Relaxed structures: Im-3m W(110) on Pnma Co2Si(100)

11 cells of W(110) on 3 of Co2Si(100), with [1-12] along [011]; the film is strained by +2.0% and −3.2% in the plane and +0.6% along its normal. The learned potential PET-MAD placed the film on the substrate, for up to three pairs of terminations. DFT then relaxed up to 6 Å on each side of the interface, with the rest of the substrate held and the rest of the film rigid, and the same atoms of each slab alone.

The interface (Co60Si30W66), relaxed in r2SCAN+rVV10:
156
Lattice="3.6593 6.9824 0 -7.3186 6.9824 0 0 0 38.4" pbc="T T F"
Co -6.405 7.46 7.268
Co -2.746 7.46 7.268
Co 0.914 7.46 7.268
Si -2.743 2.716 7.395
Si 0.916 2.716 7.395
Si -2.743 9.698 7.395
Si -4.576 6.288 7.855
Si -0.916 6.288 7.855
Si 2.743 6.288 7.855
Co -0.913 3.938 8.003
Co -4.572 10.921 8.003
Co -0.913 10.921 8.003
Co -0.915 1.61 8.505
Co -4.575 8.593 8.505
Co -0.915 8.593 8.505
Co -2.745 5.402 8.85
Co 0.914 5.402 8.85
Co -2.745 12.384 8.85
Co -2.745 3.042 9.617
Co 0.914 3.042 9.617
Si -6.403 7.686 9.61
Si -2.744 7.686 9.61
Si 0.915 7.686 9.61
Co -2.745 10.024 9.617
Si -0.914 4.23 10.216
Si -4.573 11.212 10.216
Si -0.914 11.212 10.216
Co -4.575 6.541 10.255
Co -0.916 6.541 10.255
Co 2.743 6.541 10.255
Co -0.915 1.945 10.926
Co -4.574 8.927 10.926
Co -0.915 8.927 10.926
Co -2.745 5.035 11.286
Co 0.915 5.035 11.286
Co -2.745 12.017 11.286
Co -6.404 7.428 11.905
Co -2.745 7.428 11.905
Co 0.914 7.428 11.905
Si -2.744 2.755 12.055
Si 0.916 2.755 12.055
Si -2.744 9.737 12.055
Si -4.574 6.244 12.537
Si -0.915 6.244 12.537
Si 2.744 6.244 12.537
Co -0.915 3.944 12.664
Co -4.574 10.926 12.664
Co -0.915 10.926 12.664
Co -0.874 1.544 13.323
Co -4.577 8.488 13.311
Co -0.946 8.517 13.324
Co -2.752 5.424 13.707
Co 0.921 5.423 13.682
Co -2.729 12.43 13.677
Co -2.726 2.994 14.325
Co 0.921 3.049 14.29
Si 0.922 7.699 14.29
Co -2.764 10.008 14.309
Si -2.767 7.724 14.472
Si -6.364 7.764 14.535
Si -0.929 4.207 14.944
Si -0.903 11.156 14.903
Co -0.903 6.537 14.981
Co 2.775 6.561 14.951
Si -4.593 11.207 14.959
Co -4.574 6.483 15.097
Co -4.595 8.991 15.735
Co -0.839 2.051 15.823
Co -0.919 9 15.811
Co -2.711 11.871 16.042
Co -2.783 4.825 16.143
Co 0.85 4.952 16.107
Co 0.947 7.524 16.457
Co -2.759 7.389 16.669
Co -6.356 7.396 16.765
Si -0.947 6.036 17.148
Si 2.782 6.168 17.097
Si -2.701 9.662 17.185
Si -2.708 2.599 17.44
Si -4.645 6.161 17.385
Si 0.858 2.57 17.54
Co -4.681 10.877 17.47
Co -0.904 3.918 17.922
Co -0.894 10.727 17.912
Co -0.95 1.24 18.148
Co -0.801 8.034 18.103
Co -4.423 8.502 18.067
Co 0.99 6.119 18.34
Co -2.906 12.168 18.281
Co -2.826 5.5 18.36
W -3.603 10.346 19.916
W 1.368 4.492 20.015
W -0.923 5.883 20.021
W 3.344 6.502 20.005
W -3.243 7.251 19.989
W -0.618 2.672 20.108
W -2.869 3.913 20.097
W -5.111 5.268 20.088
W 1.014 7.835 20.113
W -5.666 8.377 20.052
W -1.272 9.141 20.086
W -3.762 11.9 22.241
W -0.445 1.089 22.309
W 1.564 3.011 22.276
W -0.762 4.288 22.301
W -3.072 5.578 22.28
W 1.221 6.173 22.264
W -5.421 6.832 22.285
W -1.111 7.469 22.292
W -3.436 8.744 22.265
W 0.892 9.364 22.336
W -1.435 10.651 22.297
W -0.597 2.702 24.542
W -2.932 3.971 24.541
W 1.401 4.601 24.529
W -5.257 5.245 24.526
W -0.933 5.877 24.533
W 3.385 6.504 24.532
W -3.263 7.152 24.536
W 1.06 7.776 24.541
W -5.591 8.415 24.528
W -1.275 9.049 24.537
W -3.596 10.319 24.524
W -0.435 1.114 26.778
W 1.561 3.018 26.778
W -0.768 4.288 26.778
W -3.096 5.557 26.778
W 1.228 6.192 26.778
W -5.425 6.827 26.778
W -1.1 7.462 26.778
W -3.429 8.731 26.778
W 0.896 9.366 26.778
W -1.433 10.635 26.778
W -3.762 11.905 26.778
W -0.601 2.699 29.017
W -2.929 3.968 29.017
W 1.395 4.603 29.017
W -5.258 5.238 29.017
W -0.934 5.873 29.017
W 3.391 6.507 29.017
W -3.262 7.142 29.017
W 1.062 7.777 29.017
W -5.591 8.412 29.017
W -1.266 9.046 29.017
W -3.595 10.316 29.017
W -0.437 1.111 31.18
W 1.559 3.015 31.18
W -0.769 4.285 31.18
W -3.098 5.554 31.18
W 1.226 6.189 31.18
W -5.427 6.824 31.18
W -1.102 7.459 31.18
W -3.431 8.728 31.18
W 0.894 9.363 31.18
W -1.435 10.633 31.18
W -3.763 11.902 31.18

The strained slab of Im-3m W(110) alone (W66), relaxed in r2SCAN+rVV10:
66
Lattice="3.6593 6.9824 0 -7.3186 6.9824 0 0 0 25.6" pbc="T T F"
W -0.587 2.691 7.251
W -2.916 3.96 7.251
W 1.409 4.595 7.251
W -5.244 5.23 7.25
W -0.919 5.865 7.251
W 3.405 6.499 7.251
W -3.248 7.134 7.251
W 1.077 7.769 7.251
W -5.576 8.403 7.25
W -1.252 9.039 7.251
W -3.581 10.308 7.251
W -0.421 1.105 9.429
W 1.575 3.01 9.429
W -0.753 4.279 9.429
W -3.082 5.549 9.429
W 1.243 6.183 9.429
W -5.411 6.818 9.429
W -1.086 7.453 9.429
W -3.415 8.722 9.429
W 0.91 9.357 9.43
W -1.419 10.627 9.429
W -3.747 11.896 9.429
W -0.587 2.693 11.688
W -2.916 3.962 11.688
W 1.409 4.597 11.688
W -5.244 5.232 11.688
W -0.92 5.866 11.688
W 3.405 6.501 11.688
W -3.248 7.136 11.688
W 1.076 7.771 11.688
W -5.577 8.405 11.688
W -1.252 9.04 11.688
W -3.581 10.31 11.688
W -0.42 1.106 13.925
W 1.576 3.011 13.925
W -0.753 4.28 13.925
W -3.082 5.55 13.925
W 1.243 6.184 13.925
W -5.41 6.819 13.925
W -1.086 7.454 13.925
W -3.414 8.723 13.925
W 0.91 9.358 13.925
W -1.418 10.628 13.925
W -3.747 11.897 13.925
W -0.586 2.691 16.164
W -2.915 3.961 16.164
W 1.41 4.596 16.164
W -5.244 5.23 16.164
W -0.919 5.865 16.164
W 3.406 6.5 16.164
W -3.248 7.134 16.164
W 1.077 7.769 16.164
W -5.576 8.404 16.164
W -1.251 9.039 16.164
W -3.58 10.308 16.164
W -0.422 1.104 18.327
W 1.574 3.008 18.327
W -0.755 4.277 18.327
W -3.083 5.547 18.327
W 1.241 6.182 18.327
W -5.412 6.816 18.327
W -1.087 7.451 18.327
W -3.416 8.721 18.327
W 0.909 9.355 18.327
W -1.42 10.625 18.327
W -3.749 11.895 18.327

The interface (Co60Si30W66), relaxed in r2SCAN+rVV10:
156
Lattice="3.6593 6.9824 0 -7.3186 6.9824 0 0 0 38.4" pbc="T T F"
Co -2.742 5.004 7.184
Co 0.917 5.004 7.184
Co -2.742 11.986 7.184
Si -2.744 2.738 7.762
Si 0.915 2.738 7.762
Co -6.402 7.441 7.756
Co -2.743 7.441 7.756
Co 0.916 7.441 7.756
Si -2.744 9.72 7.762
Si -4.572 6.22 8.097
Si -0.913 6.22 8.097
Si 2.746 6.22 8.097
Co -0.914 3.953 8.449
Co -4.573 10.935 8.449
Co -0.914 10.935 8.449
Co -0.914 1.607 8.931
Co -4.573 8.589 8.931
Co -0.914 8.589 8.931
Co -2.744 5.461 9.396
Co 0.916 5.461 9.396
Co -2.744 12.443 9.396
Co -2.745 3.062 10.05
Co 0.914 3.062 10.05
Co -2.745 10.045 10.05
Si -6.402 7.739 10.108
Si -2.743 7.739 10.108
Si 0.916 7.739 10.108
Si -0.914 4.227 10.687
Co -4.574 6.537 10.716
Co -0.915 6.537 10.716
Co 2.744 6.537 10.716
Si -4.574 11.209 10.687
Si -0.914 11.209 10.687
Co -0.915 1.944 11.375
Co -4.575 8.927 11.375
Co -0.915 8.927 11.375
Co -2.744 5.034 11.769
Co 0.915 5.034 11.769
Co -2.744 12.017 11.769
Co -6.404 7.435 12.382
Co -2.744 7.435 12.382
Co 0.915 7.435 12.382
Si -2.744 2.753 12.509
Si 0.915 2.753 12.509
Si -2.744 9.735 12.509
Si -4.574 6.244 13.001
Si -0.915 6.244 13.001
Si 2.744 6.244 13.001
Co -0.918 3.946 13.143
Co -4.578 10.936 13.136
Co -0.911 10.931 13.129
Co -0.94 1.523 13.736
Co -4.555 8.523 13.757
Co -0.908 8.502 13.764
Co -2.727 5.47 14.18
Co 0.902 5.457 14.185
Co -2.741 12.426 14.167
Co -2.735 10.038 14.732
Co -2.756 3.047 14.783
Co 0.918 3.038 14.768
Si -6.409 7.74 14.809
Si 0.904 7.742 14.97
Si -2.723 7.765 14.955
Si -0.915 4.24 15.416
Co -4.559 6.574 15.446
Si -4.578 11.199 15.416
Si -0.913 11.245 15.396
Co 2.743 6.517 15.485
Co -0.911 6.543 15.57
Co -0.919 1.985 16.089
Co -4.521 9.035 16.188
Co -0.968 9.024 16.155
Co 0.903 4.942 16.616
Co -2.746 5.024 16.611
Co -2.767 11.921 16.622
Co -6.383 7.429 16.981
Co 0.935 7.272 17.223
Co -2.673 7.439 17.21
Si -2.781 2.696 17.378
Si 0.915 2.624 17.62
Si -4.602 6.151 17.6
Si 2.904 6.112 17.695
Si -0.904 6.071 17.834
Si -2.763 9.687 17.839
Co -0.981 3.801 17.895
Co -0.904 11.001 18.008
Co -4.653 10.897 18.082
Co -0.92 1.321 18.304
Co -4.619 8.235 18.404
Co -0.777 8.515 18.417
W 0.147 3.904 20.046
W -2.214 5.102 19.977
W -2.896 11.532 20.032
W 2.093 5.82 20.078
W -6.815 7.655 20.098
W -1.967 2.021 20.189
W -4.524 6.365 20.154
W -0.247 7.019 20.195
W -2.604 8.243 20.175
W -4.871 9.64 20.223
W -0.626 10.186 20.211
W 0.266 2.294 22.334
W -2.058 3.579 22.346
W -3.061 13.081 22.339
W -4.395 4.819 22.373
W -0.068 5.451 22.353
W -2.403 6.706 22.362
W 1.935 7.376 22.363
W -4.73 7.992 22.391
W -0.413 8.615 22.403
W -2.736 9.913 22.375
W -5.047 11.201 22.37
W -1.894 1.973 24.607
W 0.099 3.879 24.602
W -2.228 5.143 24.607
W 2.096 5.784 24.605
W -4.563 6.412 24.611
W -0.235 7.045 24.614
W -6.889 7.687 24.611
W -2.566 8.315 24.616
W -4.894 9.591 24.612
W -0.565 10.226 24.616
W -2.897 11.498 24.611
W 0.265 2.29 26.855
W -2.064 3.559 26.855
W -4.393 4.829 26.855
W -0.068 5.464 26.855
W -2.397 6.733 26.855
W 1.928 7.368 26.855
W -4.725 8.003 26.855
W -0.4 8.638 26.855
W -2.729 9.907 26.855
W -5.058 11.177 26.855
W -3.062 13.081 26.855
W -1.897 1.97 29.094
W 0.099 3.875 29.094
W -2.23 5.144 29.094
W 2.095 5.779 29.094
W -4.558 6.414 29.094
W -0.234 7.049 29.094
W -6.887 7.683 29.094
W -2.562 8.318 29.094
W -4.891 9.588 29.094
W -0.566 10.222 29.094
W -2.895 11.492 29.094
W 0.263 2.287 31.257
W -2.066 3.557 31.257
W -4.394 4.826 31.257
W -0.07 5.461 31.257
W -2.398 6.731 31.257
W 1.926 7.365 31.257
W -4.727 8 31.257
W -0.402 8.635 31.257
W -2.731 9.904 31.257
W -5.059 11.174 31.257
W -3.063 13.078 31.257

The interface (Co60Si30W66), relaxed in r2SCAN+rVV10:
156
Lattice="3.6593 6.9824 0 -7.3186 6.9824 0 0 0 38.4" pbc="T T F"
Co -0.908 1.783 7.177
Co -4.568 8.765 7.177
Co -0.909 8.765 7.177
Co -2.738 5.115 7.499
Co 0.921 5.115 7.499
Co -2.738 12.098 7.499
Si -2.74 2.857 8.032
Si 0.919 2.857 8.032
Si -2.74 9.839 8.032
Co -6.402 7.501 8.25
Co -2.743 7.501 8.25
Co 0.917 7.501 8.25
Si -4.572 6.232 8.371
Si -0.913 6.232 8.371
Si 2.747 6.232 8.371
Co -0.912 3.977 8.79
Co -4.571 10.959 8.79
Co -0.912 10.959 8.79
Co -0.913 1.551 9.458
Co -4.573 8.533 9.458
Co -0.913 8.533 9.458
Co -2.747 5.492 9.781
Co 0.912 5.492 9.781
Co -2.747 12.474 9.781
Co -2.745 3.064 10.394
Co 0.914 3.064 10.394
Co -2.745 10.046 10.394
Si -6.403 7.742 10.595
Si -2.744 7.742 10.595
Si 0.916 7.742 10.595
Si -0.915 4.223 11.054
Si -4.574 11.206 11.054
Si -0.915 11.206 11.054
Co -4.575 6.527 11.159
Co -0.916 6.527 11.159
Co 2.743 6.527 11.159
Co -0.916 1.975 11.818
Co -4.575 8.957 11.818
Co -0.916 8.957 11.818
Co -2.746 5.023 12.174
Co 0.913 5.023 12.174
Co -2.746 12.005 12.174
Co -6.404 7.435 12.816
Co -2.744 7.435 12.816
Co 0.915 7.435 12.816
Si -2.744 2.753 12.943
Si 0.915 2.753 12.943
Si -2.744 9.735 12.943
Si -4.567 6.249 13.421
Si -0.921 6.24 13.411
Si 2.748 6.246 13.411
Co -4.573 10.93 13.544
Co -0.923 3.949 13.577
Co -0.912 10.928 13.571
Co -0.895 1.536 14.205
Co -4.569 8.499 14.203
Co -0.933 8.498 14.194
Co -2.747 5.478 14.599
Co 0.916 5.462 14.562
Co -2.726 12.471 14.577
Co -2.749 3.05 15.241
Co 0.91 3.063 15.211
Co -2.739 10.048 15.202
Si 0.914 7.738 15.288
Si -6.385 7.753 15.403
Si -2.744 7.756 15.434
Si -0.904 11.241 15.828
Si -4.582 11.256 15.773
Si -0.928 4.216 15.851
Co -0.907 6.518 15.905
Co 2.741 6.574 15.868
Co -4.55 6.574 15.964
Co -0.86 1.954 16.64
Co -0.897 8.865 16.593
Co -4.61 8.973 16.586
Co -2.752 5.077 17.043
Co 0.912 5.055 16.976
Co -2.709 12.065 16.963
Si -2.713 9.746 17.531
Co 0.843 7.454 17.59
Si -2.67 2.73 17.688
Co -6.409 7.421 17.749
Si 0.989 2.726 17.841
Co -2.903 7.536 17.861
Si 2.644 6.259 18.017
Si -1.003 6.344 18.136
Co -4.465 10.936 18.126
Si -4.64 6.074 18.177
Co -0.891 10.739 18.212
Co -0.847 3.951 18.263
W -0.924 8.407 19.922
W -0.293 2.001 20.034
W 1.661 3.946 20.148
W 1.358 7.097 20.101
W -5.233 7.782 20.068
W -3.234 9.715 20.069
W -3.57 12.834 20.138
W -2.614 3.341 20.186
W -2.903 6.491 20.15
W -0.619 5.21 20.318
W -1.246 11.631 20.307
W -0.101 0.469 22.348
W -3.079 8.09 22.336
W 1.224 8.704 22.337
W -5.426 9.343 22.344
W -0.436 3.609 22.408
W -2.762 4.906 22.428
W 1.571 5.549 22.399
W -5.09 6.211 22.406
W -0.762 6.842 22.391
W -1.107 9.962 22.383
W -3.441 11.246 22.383
W -0.269 2.041 24.617
W -2.597 3.316 24.624
W 1.73 3.954 24.623
W -0.594 5.224 24.636
W -2.925 6.497 24.627
W 1.403 7.126 24.624
W -5.252 7.771 24.617
W -0.928 8.399 24.619
W -3.263 9.669 24.617
W -1.268 11.57 24.633
W -3.588 12.841 24.624
W -0.098 0.463 26.868
W -0.43 3.637 26.868
W -2.759 4.907 26.868
W 1.566 5.542 26.868
W -5.088 6.176 26.868
W -0.763 6.811 26.868
W -3.092 8.081 26.868
W 1.233 8.715 26.868
W -5.42 9.35 26.868
W -1.096 9.985 26.868
W -3.424 11.255 26.868
W -0.263 2.048 29.107
W -2.592 3.318 29.107
W 1.732 3.953 29.107
W -0.596 5.222 29.107
W -2.925 6.492 29.107
W 1.4 7.127 29.107
W -5.253 7.761 29.107
W -0.929 8.396 29.107
W -3.258 9.665 29.107
W -1.261 11.57 29.107
W -3.59 12.839 29.107
W -0.099 0.461 31.27
W -0.432 3.635 31.27
W -2.761 4.904 31.27
W 1.564 5.539 31.27
W -5.089 6.174 31.27
W -0.765 6.808 31.27
W -3.093 8.078 31.27
W 1.231 8.713 31.27
W -5.422 9.347 31.27
W -1.097 9.982 31.27
W -3.426 11.252 31.27
